Relaxed structures from a DFT study of interstitial H at the coherent twin boundary on (111) in ZnTe (F-43m)

They can include metastable forms and reference structures, such as a clean host or a free molecule. Learned potentials proposed many of the starting structures, and made any amorphous part.

A guest at one site (HTe120Zn120, charge +1), relaxed in r2SCAN:
241
Lattice="12.9704 -7.4884 0 0 14.9769 0 0 0 35.3345" pbc="T T T"
Te 6.488 -3.741 2.625
Te 10.81 -3.744 2.625
Te 4.325 -0.063 2.59
Te 8.666 -0.008 2.615
Te 10.81 3.745 2.625
Te 2.106 3.779 2.59
Te 6.543 3.779 2.59
Te 0.003 7.492 2.625
Te 4.325 7.511 2.615
Te 8.647 7.492 2.625
Te 12.955 7.481 2.615
Te 2.162 11.236 2.625
Zn 4.325 2.499 2.855
Zn 8.648 -4.99 3.513
Zn 12.944 -5.024 3.512
Zn 6.53 -1.253 3.512
Zn 10.824 -1.254 3.52
Zn 8.676 2.465 3.512
Zn 10.796 6.235 3.52
Zn 2.178 6.284 3.512
Zn 6.472 6.284 3.512
Zn 0.001 9.987 3.513
Zn 4.325 10.003 3.52
Zn 2.12 13.724 3.512
H 4.325 2.498 4.865
Te 8.648 -4.99 6.159
Te 12.958 -4.983 6.16
Te 6.487 -1.262 6.16
Te 10.811 -1.246 6.165
Te 8.662 2.506 6.16
Te 10.81 6.242 6.165
Te 2.15 6.251 6.16
Te 6.5 6.251 6.159
Te 0.001 9.987 6.159
Te 4.325 9.987 6.165
Te 2.162 13.715 6.16
Te 4.325 2.498 6.549
Zn 8.659 -2.503 7.065
Zn 12.963 -2.489 7.077
Zn 2.026 1.171 7.133
Zn 6.624 1.171 7.134
Zn 10.823 1.246 7.065
Zn 8.657 5 7.077
Zn 12.962 4.985 7.065
Zn 4.325 5.154 7.134
Zn 10.797 8.735 7.065
Zn 2.16 8.752 7.065
Zn 6.49 8.752 7.065
Zn 4.325 12.473 7.077
Te 10.807 -6.239 9.713
Te 4.325 -2.495 9.721
Te 8.65 -2.496 9.713
Te 10.813 1.249 9.713
Te 0.001 4.995 9.721
Te 8.649 4.995 9.721
Te 2.162 8.741 9.713
Te 6.487 8.742 9.713
Te -0.001 12.481 9.713
Te 2.147 1.241 9.761
Te 6.502 1.241 9.761
Te 4.325 5.013 9.761
Zn 8.648 -4.99 10.612
Zn 12.949 -4.982 10.63
Zn 6.491 -1.27 10.629
Zn 10.807 -1.244 10.613
Zn 4.324 2.498 10.63
Zn 8.671 2.506 10.629
Zn 10.813 6.244 10.613
Zn 2.145 6.258 10.63
Zn 6.504 6.258 10.63
Zn 0.001 9.987 10.611
Zn 4.325 9.983 10.613
Zn 2.158 13.707 10.63
Te 8.648 -4.99 13.248
Te 10.809 -1.246 13.248
Te 10.811 6.243 13.248
Te 0.001 9.987 13.248
Te 4.325 9.986 13.248
Te 12.966 -4.989 13.26
Te 6.488 -1.251 13.26
Te 4.325 2.498 13.258
Te 8.653 2.5 13.26
Te 2.159 6.246 13.26
Te 6.49 6.246 13.26
Te 2.162 13.726 13.26
Zn 10.804 -3.739 14.141
Zn -0.001 0.001 14.14
Zn 4.325 -0.003 14.14
Zn 8.65 0.001 14.14
Zn 12.966 0.006 14.141
Zn 2.158 3.749 14.14
Zn 6.491 3.749 14.14
Zn 10.816 3.749 14.141
Zn 4.325 7.493 14.14
Zn 8.654 7.494 14.141
Zn 2.163 11.228 14.141
Zn 6.487 11.228 14.141
Te 6.486 -3.744 16.779
Te 10.808 -3.741 16.779
Te 0.001 0.002 16.778
Te 4.325 0.002 16.778
Te 8.648 0.002 16.778
Te 2.163 3.746 16.778
Te 6.487 3.746 16.778
Te 10.812 3.747 16.779
Te 0 7.492 16.779
Te 4.325 7.491 16.778
Te 8.65 7.492 16.779
Te 2.163 11.233 16.779
Zn 10.811 -6.237 17.662
Zn 4.325 -2.495 17.66
Zn 8.647 -2.494 17.662
Zn 2.163 1.25 17.661
Zn 6.487 1.25 17.661
Zn 10.809 1.251 17.662
Zn 0 4.995 17.66
Zn 4.325 4.995 17.661
Zn 8.649 4.995 17.66
Zn 2.162 8.738 17.662
Zn 6.487 8.738 17.662
Zn 0.002 12.483 17.662
Te 10.81 -6.238 20.303
Te 4.325 -2.494 20.302
Te 8.648 -2.494 20.303
Te 2.163 1.25 20.302
Te 6.486 1.25 20.302
Te 10.81 1.251 20.303
Te 0.001 4.995 20.302
Te 4.325 4.994 20.302
Te 8.648 4.995 20.302
Te 2.163 8.738 20.303
Te 6.487 8.738 20.303
Te 0.002 12.483 20.303
Zn 8.648 -4.99 21.182
Zn 2.163 -1.246 21.182
Zn 6.486 -1.246 21.182
Zn 10.81 -1.246 21.182
Zn 0.001 2.499 21.182
Zn 4.325 2.498 21.182
Zn 8.648 2.499 21.182
Zn 2.163 6.242 21.182
Zn 6.487 6.242 21.182
Zn 10.81 6.242 21.182
Zn 0.001 9.987 21.182
Zn 4.325 9.987 21.182
Te 8.648 -4.99 23.827
Te 2.164 -1.246 23.826
Te 6.486 -1.246 23.826
Te 10.81 -1.246 23.826
Te 0.001 2.499 23.826
Te 4.325 2.498 23.827
Te 8.648 2.499 23.826
Te 2.163 6.242 23.826
Te 6.487 6.242 23.826
Te 10.81 6.242 23.826
Te 0.001 9.987 23.827
Te 4.325 9.987 23.826
Zn 6.486 -3.742 24.708
Zn 10.81 -3.742 24.708
Zn 0.002 0.002 24.706
Zn 4.325 0.002 24.708
Zn 8.648 0.002 24.706
Zn 2.163 3.746 24.708
Zn 6.486 3.746 24.708
Zn 10.81 3.746 24.708
Zn 0.001 7.491 24.708
Zn 4.325 7.49 24.706
Zn 8.648 7.491 24.708
Zn 2.163 11.235 24.708
Te 6.487 -3.742 27.367
Te 10.81 -3.742 27.367
Te 0.002 0.003 27.364
Te 4.325 0.002 27.367
Te 8.647 0.003 27.364
Te 2.163 3.747 27.367
Te 6.487 3.747 27.367
Te 10.81 3.747 27.367
Te 0.001 7.491 27.367
Te 4.325 7.49 27.364
Te 8.649 7.491 27.367
Te 2.163 11.235 27.367
Zn 8.648 -4.99 28.244
Zn 2.163 -1.246 28.243
Zn 6.487 -1.246 28.243
Zn 10.808 -1.245 28.241
Zn 0.001 2.498 28.243
Zn 4.325 2.499 28.243
Zn 8.649 2.498 28.243
Zn 2.163 6.243 28.243
Zn 6.487 6.243 28.243
Zn 10.812 6.244 28.241
Zn 0.002 9.987 28.244
Zn 4.325 9.985 28.241
Te 8.648 -4.99 30.896
Te 2.162 -1.247 30.894
Te 6.487 -1.247 30.894
Te 10.805 -1.243 30.892
Te 0 2.498 30.894
Te 4.325 2.498 30.895
Te 8.65 2.498 30.894
Te 2.162 6.244 30.894
Te 6.487 6.244 30.894
Te 10.815 6.245 30.892
Te 0.001 9.987 30.896
Te 4.325 9.981 30.892
Zn 10.809 -6.237 31.768
Zn 8.648 -2.495 31.768
Zn 12.967 -2.491 31.753
Zn 2.162 1.25 31.761
Zn 6.488 1.25 31.761
Zn 10.811 1.251 31.768
Zn 4.325 4.996 31.761
Zn 8.653 4.998 31.753
Zn 2.162 8.739 31.768
Zn 6.488 8.739 31.768
Zn 0.002 12.482 31.768
Zn 4.325 12.477 31.753
Te 10.808 -6.237 34.424
Te 8.648 -2.496 34.424
Te 12.954 -2.484 34.408
Te 2.16 1.249 34.42
Te 6.489 1.249 34.42
Te 10.812 1.252 34.424
Te 4.325 4.998 34.42
Te 8.666 5.005 34.408
Te 2.161 8.739 34.424
Te 6.489 8.739 34.424
Te 0.002 12.481 34.424
Te 4.325 12.462 34.408
Zn 4.325 -0.024 35.248
Zn 2.14 3.76 35.248
Zn 6.509 3.76 35.248
Zn 6.49 -3.743 35.303
Zn 10.807 -3.744 35.303
Zn 8.654 -0.001 35.291
Zn 10.813 3.744 35.303
Zn 0.002 7.494 35.303
Zn 4.325 7.497 35.291
Zn 8.648 7.494 35.303
Zn 12.966 7.488 35.291
Zn 2.16 11.234 35.303

A guest at one site (HTe120Zn120, charge +1), relaxed in r2SCAN:
241
Lattice="12.9704 -7.4884 0 0 14.9769 0 0 0 35.3345" pbc="T T T"
Te 6.491 -3.746 2.621
Te 10.818 -3.747 2.627
Te 0.007 -0.003 2.622
Te 4.334 -0.003 2.614
Te 8.654 -0.001 2.621
Te 2.17 3.744 2.622
Te 6.503 3.748 2.61
Te 10.818 3.745 2.622
Te 0.006 7.487 2.623
Te 4.33 7.484 2.622
Te 8.654 7.488 2.623
Te 2.17 11.22 2.61
Zn 8.652 -4.993 3.491
Zn 6.494 -1.251 3.492
Zn 10.814 -1.248 3.491
Zn 0.011 2.493 3.489
Zn 4.343 2.499 3.462
Zn 8.658 2.495 3.491
Zn 2.167 6.241 3.494
Zn 6.493 6.239 3.493
Zn 10.814 6.239 3.494
Zn 0.007 9.983 3.493
Zn 4.332 9.98 3.491
Zn 2.172 13.714 3.462
Te 8.647 -4.988 6.149
Te 10.807 -1.246 6.149
Te 4.362 2.508 6.121
Te 8.661 2.499 6.147
Te 4.33 9.975 6.147
Te 2.173 13.694 6.121
Te 6.492 -1.25 6.15
Te 0.009 2.494 6.165
Te 2.166 6.241 6.155
Te 6.493 6.238 6.15
Te 10.812 6.24 6.155
Te 0.008 9.983 6.15
Zn 2.196 1.231 6.869
Zn 10.803 -6.238 7.008
Zn 8.65 -2.496 7.04
Zn 12.968 -2.489 7.008
Zn 6.51 1.245 7.025
Zn 10.818 1.251 7.034
Zn 4.33 4.998 7.027
Zn 8.65 4.99 7.039
Zn 2.167 8.739 7.039
Zn 6.49 8.731 7.034
Zn 0.001 12.477 7.027
Zn 4.341 12.465 7.026
Te 2.479 1.068 9.587
Te 8.651 -2.496 9.703
Te 12.964 -2.423 9.69
Te 6.53 1.239 9.695
Te 10.812 1.27 9.697
Te 4.326 5.006 9.696
Te 8.647 4.998 9.702
Te 12.962 4.987 9.696
Te 2.159 8.737 9.702
Te 6.47 8.727 9.697
Te 10.744 8.709 9.69
Te 4.356 12.45 9.695
H 1.097 1.865 10.119
Zn 6.498 -1.253 10.612
Zn 10.775 -1.2 10.61
Zn 8.67 2.515 10.611
Zn 6.494 6.244 10.608
Zn 10.806 6.212 10.632
Zn 2.187 6.26 10.632
Zn 0.003 9.979 10.608
Zn 4.321 9.959 10.611
Zn 8.59 9.994 10.61
Zn 4.474 2.57 10.652
Zn 2.175 13.566 10.651
Zn 12.425 -4.675 10.818
Te 8.638 -4.987 13.249
Te 6.485 -1.246 13.246
Te 10.802 -1.239 13.249
Te 8.642 2.5 13.247
Te 12.966 2.503 13.245
Te 6.479 6.245 13.245
Te 4.32 9.991 13.247
Te 12.957 -4.982 13.316
Te 2.16 -1.247 13.262
Te 4.324 2.501 13.262
Te 10.79 6.235 13.256
Te 2.159 6.263 13.257
Zn 6.476 -3.739 14.144
Zn 4.333 -0.003 14.144
Zn 8.64 0.009 14.144
Zn 12.958 0.014 14.145
Zn 10.802 3.736 14.148
Zn 2.181 3.786 14.146
Zn 4.33 7.502 14.148
Zn 8.631 7.496 14.145
Zn 12.946 7.455 14.146
Zn 10.767 -3.718 14.181
Zn 6.492 3.757 14.15
Zn 2.157 11.224 14.15
Te 12.967 -7.484 16.779
Te 6.48 -3.74 16.78
Te 10.796 -3.735 16.803
Te 4.321 0.004 16.778
Te 8.642 0.006 16.78
Te 12.966 0.007 16.78
Te 2.158 3.749 16.779
Te 6.482 3.75 16.783
Te 10.805 3.747 16.782
Te 4.321 7.494 16.782
Te 8.641 7.493 16.78
Te 2.158 11.236 16.783
Zn 4.32 -2.493 17.67
Zn 8.631 -2.485 17.679
Zn 12.968 -2.486 17.671
Zn 2.161 1.251 17.667
Zn 6.483 1.254 17.67
Zn 10.804 1.252 17.672
Zn 4.322 4.999 17.67
Zn 8.644 4.997 17.671
Zn 12.966 4.994 17.67
Zn 2.159 8.74 17.671
Zn 6.481 8.742 17.672
Zn 10.801 8.737 17.671
Te 10.807 -6.238 20.308
Te 4.321 -2.492 20.307
Te 8.642 -2.491 20.314
Te 2.159 1.252 20.304
Te 6.482 1.252 20.307
Te 10.806 1.252 20.308
Te -0.001 4.997 20.308
Te 4.321 4.996 20.307
Te 8.645 4.996 20.308
Te 12.968 4.997 20.307
Te 2.16 8.74 20.308
Te 6.483 8.741 20.308
Zn 8.645 -4.989 21.193
Zn 12.968 -4.989 21.191
Zn 2.159 -1.244 21.191
Zn 6.48 -1.243 21.196
Zn 10.807 -1.244 21.193
Zn 4.321 2.5 21.191
Zn 8.644 2.5 21.192
Zn 12.968 2.5 21.192
Zn 2.16 6.245 21.193
Zn 6.483 6.244 21.192
Zn 10.806 6.243 21.193
Zn 4.321 9.989 21.192
Te 8.647 -4.99 23.833
Te 2.161 -1.245 23.831
Te 6.484 -1.245 23.835
Te 10.809 -1.246 23.833
Te 0 2.499 23.831
Te 4.323 2.499 23.831
Te 8.646 2.499 23.832
Te 2.162 6.243 23.833
Te 6.485 6.243 23.832
Te 10.808 6.243 23.833
Te 0 9.988 23.832
Te 4.323 9.988 23.832
Zn 6.485 -3.742 24.719
Zn 10.809 -3.742 24.72
Zn 0 0.003 24.719
Zn 4.322 0.003 24.72
Zn 8.647 0.003 24.719
Zn 2.162 3.747 24.719
Zn 6.485 3.747 24.719
Zn 10.808 3.747 24.719
Zn 0 7.491 24.72
Zn 4.324 7.491 24.719
Zn 8.646 7.491 24.72
Zn 2.162 11.236 24.719
Te 6.488 -3.743 27.373
Te 10.811 -3.743 27.373
Te 0.002 0.002 27.372
Te 4.326 0.001 27.374
Te 8.649 0.002 27.373
Te 2.164 3.745 27.372
Te 6.487 3.746 27.373
Te 10.811 3.746 27.373
Te 0.002 7.49 27.373
Te 4.325 7.49 27.373
Te 8.649 7.49 27.373
Te 2.164 11.234 27.373
Zn 8.649 -4.991 28.256
Zn 2.164 -1.246 28.255
Zn 6.488 -1.247 28.255
Zn 10.811 -1.247 28.256
Zn 0.002 2.498 28.256
Zn 4.326 2.498 28.255
Zn 8.65 2.498 28.255
Zn 2.164 6.241 28.254
Zn 6.487 6.242 28.256
Zn 10.811 6.242 28.254
Zn 0.002 9.986 28.255
Zn 4.326 9.986 28.255
Te 8.651 -4.992 30.902
Te 2.166 -1.248 30.901
Te 6.491 -1.248 30.901
Te 10.813 -1.247 30.902
Te 0.004 2.497 30.902
Te 4.328 2.496 30.901
Te 8.652 2.497 30.901
Te 2.165 6.239 30.9
Te 6.489 6.24 30.901
Te 10.814 6.242 30.9
Te 0.004 9.985 30.901
Te 4.328 9.984 30.901
Zn 10.813 -6.24 31.777
Zn 4.329 -2.496 31.774
Zn 8.652 -2.496 31.778
Zn 2.166 1.248 31.776
Zn 6.49 1.248 31.774
Zn 10.813 1.249 31.777
Zn 0.004 4.992 31.777
Zn 4.327 4.992 31.775
Zn 8.653 4.994 31.773
Zn 2.166 8.735 31.773
Zn 6.489 8.736 31.777
Zn 0.004 12.482 31.775
Te 10.814 -6.241 34.429
Te 4.33 -2.498 34.425
Te 8.654 -2.498 34.43
Te 2.168 1.247 34.428
Te 6.493 1.247 34.425
Te 10.815 1.248 34.429
Te 0.005 4.992 34.429
Te 4.329 4.991 34.427
Te 8.656 4.994 34.424
Te 2.167 8.732 34.424
Te 6.49 8.735 34.429
Te 0.006 12.481 34.427
Zn 6.491 -3.745 35.3
Zn 10.816 -3.746 35.304
Zn 0.005 0 35.299
Zn 4.331 -0.002 35.294
Zn 8.653 -0.001 35.3
Zn 2.167 3.744 35.299
Zn 6.495 3.745 35.291
Zn 10.816 3.745 35.301
Zn 0.006 7.488 35.301
Zn 4.329 7.486 35.301
Zn 8.653 7.488 35.301
Zn 2.168 11.228 35.291

A guest at one site (HTe120Zn120, charge +1), relaxed in r2SCAN:
241
Lattice="12.9704 -7.4884 0 0 14.9769 0 0 0 35.3345" pbc="T T T"
Te 6.49 -3.747 2.621
Te 10.813 -3.744 2.623
Te 0.005 0 2.623
Te 4.328 0 2.623
Te 8.651 0 2.621
Te 2.166 3.744 2.623
Te 6.49 3.744 2.623
Te 10.816 3.746 2.621
Te 0.004 7.489 2.623
Te 4.329 7.489 2.623
Te 8.652 7.488 2.623
Te 2.167 11.232 2.623
Zn 8.652 -4.993 3.496
Zn 6.49 -1.251 3.489
Zn 2.167 -1.249 3.494
Zn 10.813 -1.248 3.492
Zn 0.004 2.496 3.492
Zn 4.328 2.496 3.494
Zn 8.655 2.498 3.489
Zn 2.166 6.241 3.492
Zn 6.491 6.241 3.494
Zn 10.814 6.241 3.496
Zn 0.006 9.985 3.496
Zn 4.329 9.984 3.496
Te 2.168 -1.251 6.15
Te 6.492 -1.257 6.144
Te 10.812 -1.247 6.147
Te 0.004 2.495 6.148
Te 8.661 2.499 6.144
Te 2.167 6.242 6.148
Te 6.493 6.241 6.15
Te 8.653 -4.995 6.151
Te 4.331 2.495 6.152
Te 10.816 6.24 6.151
Te 0.008 9.985 6.151
Te 4.33 9.983 6.151
Zn 10.814 -6.242 7.028
Zn 4.329 -2.498 7.027
Zn 8.655 -2.5 7.026
Zn 2.165 1.245 7.015
Zn 6.503 1.241 6.995
Zn 10.818 1.247 7.026
Zn 0.004 4.993 7.015
Zn 4.33 4.996 7.016
Zn 8.654 4.993 7.027
Zn 2.168 8.737 7.028
Zn 6.491 8.736 7.029
Zn 0.006 12.48 7.029
Te 10.816 -6.243 9.697
Te 8.656 -2.503 9.693
Te 12.962 -2.489 9.686
Te 2.155 1.238 9.692
Te 6.528 1.226 9.668
Te 10.822 1.247 9.693
Te 4.331 5.007 9.692
Te 8.659 4.995 9.696
Te 2.17 8.736 9.697
Te 6.492 8.735 9.696
Te 0.007 12.479 9.696
Te 4.329 12.473 9.696
Zn 4.345 2.486 10.41
Zn 0 2.515 10.549
Zn 2.147 6.235 10.548
Zn 8.653 -4.996 10.579
Zn 6.492 -1.27 10.572
Zn 10.802 -1.242 10.585
Zn 8.672 2.505 10.572
Zn 6.505 6.244 10.577
Zn 10.821 6.239 10.584
Zn 0.008 9.984 10.579
Zn 4.333 9.978 10.584
Zn 2.171 13.713 10.577
Te 4.644 2.314 13.105
Te 12.91 -5.017 13.218
Te 6.522 -1.283 13.228
Te 10.814 -1.248 13.235
Te 8.698 2.486 13.228
Te 10.812 6.246 13.235
Te 2.156 6.309 13.218
Te 6.49 6.254 13.232
Te 0.007 10.004 13.23
Te 4.323 9.983 13.235
Te 8.636 9.973 13.23
Te 2.154 13.722 13.232
H 3.269 3.107 13.669
Zn 10.756 -3.736 14.137
Zn 8.662 -0.006 14.141
Zn 12.939 0.046 14.137
Zn 10.837 3.762 14.139
Zn 8.659 7.491 14.138
Zn 2.168 11.225 14.138
Zn 6.486 11.204 14.14
Zn 4.342 -0.162 14.176
Zn 6.637 3.813 14.176
Zn 4.347 7.506 14.159
Zn -0.001 14.951 14.159
Zn 1.633 4.052 14.346
Te 6.483 -3.739 16.777
Te 10.801 -3.739 16.778
Te 4.323 0.002 16.789
Te 8.648 0.002 16.777
Te 12.965 0.008 16.778
Te 6.485 3.748 16.789
Te 10.805 3.748 16.777
Te 2.15 3.754 16.848
Te 4.321 7.51 16.786
Te 8.642 7.492 16.776
Te 12.953 7.484 16.786
Te 2.158 11.239 16.776
Zn 10.794 -6.233 17.676
Zn 8.64 -2.492 17.674
Zn 12.93 -2.47 17.711
Zn 2.139 1.214 17.676
Zn 6.496 1.245 17.674
Zn 10.803 1.256 17.674
Zn 4.344 5.033 17.676
Zn 8.654 5.004 17.679
Zn 12.965 4.984 17.677
Zn 2.15 8.749 17.676
Zn 6.492 8.749 17.677
Zn 4.32 12.473 17.679
Te 10.804 -6.236 20.31
Te 4.32 -2.492 20.312
Te 8.642 -2.492 20.31
Te 12.959 -2.487 20.333
Te 2.159 1.252 20.309
Te 6.484 1.252 20.308
Te 10.805 1.254 20.31
Te 4.321 4.997 20.309
Te 8.644 4.997 20.312
Te 12.967 4.996 20.312
Te 2.158 8.743 20.31
Te 6.483 8.742 20.312
Zn 8.644 -4.987 21.201
Zn 12.964 -4.992 21.2
Zn 2.158 -1.247 21.2
Zn 6.482 -1.245 21.199
Zn 10.794 -1.237 21.209
Zn 4.323 2.499 21.197
Zn 8.645 2.501 21.199
Zn 12.966 2.5 21.201
Zn 2.16 6.25 21.2
Zn 6.484 6.247 21.2
Zn 10.806 6.245 21.2
Zn 4.321 9.988 21.2
Te 8.645 -4.988 23.837
Te 12.968 -4.989 23.837
Te 2.159 -1.244 23.836
Te 6.483 -1.244 23.836
Te 10.804 -1.243 23.843
Te 4.321 2.5 23.833
Te 8.644 2.5 23.836
Te 12.968 2.5 23.837
Te 2.161 6.245 23.837
Te 6.483 6.244 23.836
Te 10.807 6.244 23.837
Te 4.321 9.989 23.836
Zn 12.968 -7.486 24.728
Zn 6.483 -3.74 24.727
Zn 10.806 -3.741 24.728
Zn 4.321 0.004 24.726
Zn 8.642 0.005 24.73
Zn 12.969 0.004 24.728
Zn 2.16 3.748 24.726
Zn 6.483 3.748 24.726
Zn 10.806 3.748 24.727
Zn 4.322 7.493 24.728
Zn 8.645 7.492 24.727
Zn 2.16 11.236 24.727
Te 6.485 -3.741 27.377
Te 10.809 -3.741 27.377
Te 0 0.003 27.377
Te 4.323 0.003 27.376
Te 8.646 0.004 27.379
Te 2.162 3.747 27.376
Te 6.484 3.747 27.376
Te 10.808 3.747 27.377
Te 0 7.491 27.377
Te 4.323 7.492 27.377
Te 8.646 7.491 27.377
Te 2.161 11.236 27.377
Zn 8.647 -4.989 28.263
Zn 2.162 -1.245 28.262
Zn 6.484 -1.245 28.263
Zn 10.809 -1.245 28.263
Zn 0 2.499 28.263
Zn 4.323 2.499 28.262
Zn 8.646 2.5 28.263
Zn 2.162 6.243 28.263
Zn 6.485 6.243 28.262
Zn 10.808 6.243 28.263
Zn 0 9.988 28.262
Zn 4.323 9.988 28.263
Te 8.648 -4.99 30.905
Te 2.163 -1.246 30.905
Te 6.486 -1.246 30.905
Te 10.81 -1.246 30.905
Te 0.001 2.498 30.905
Te 4.325 2.498 30.905
Te 8.648 2.499 30.905
Te 2.163 6.242 30.905
Te 6.486 6.242 30.905
Te 10.81 6.242 30.905
Te 0.001 9.987 30.905
Te 4.325 9.987 30.905
Zn 10.81 -6.238 31.783
Zn 4.325 -2.494 31.783
Zn 8.648 -2.494 31.782
Zn 2.163 1.25 31.783
Zn 6.486 1.25 31.783
Zn 10.81 1.25 31.782
Zn 0.002 4.994 31.783
Zn 4.325 4.994 31.783
Zn 8.648 4.995 31.783
Zn 2.163 8.739 31.783
Zn 6.487 8.738 31.782
Zn 0.002 12.483 31.782
Te 10.812 -6.239 34.431
Te 4.327 -2.495 34.431
Te 8.65 -2.495 34.43
Te 2.165 1.249 34.431
Te 6.488 1.249 34.43
Te 10.812 1.249 34.43
Te 0.003 4.993 34.431
Te 4.326 4.993 34.431
Te 8.65 4.993 34.431
Te 2.165 8.738 34.431
Te 6.488 8.737 34.43
Te 0.004 12.482 34.43
Zn 6.489 -3.744 35.304
Zn 10.812 -3.743 35.305
Zn 0.003 0.001 35.306
Zn 4.327 0.001 35.306
Zn 8.65 0.001 35.304
Zn 2.165 3.745 35.306
Zn 6.488 3.745 35.306
Zn 10.813 3.746 35.304
Zn 0.003 7.49 35.305
Zn 4.327 7.49 35.306
Zn 8.65 7.489 35.306
Zn 2.165 11.234 35.306
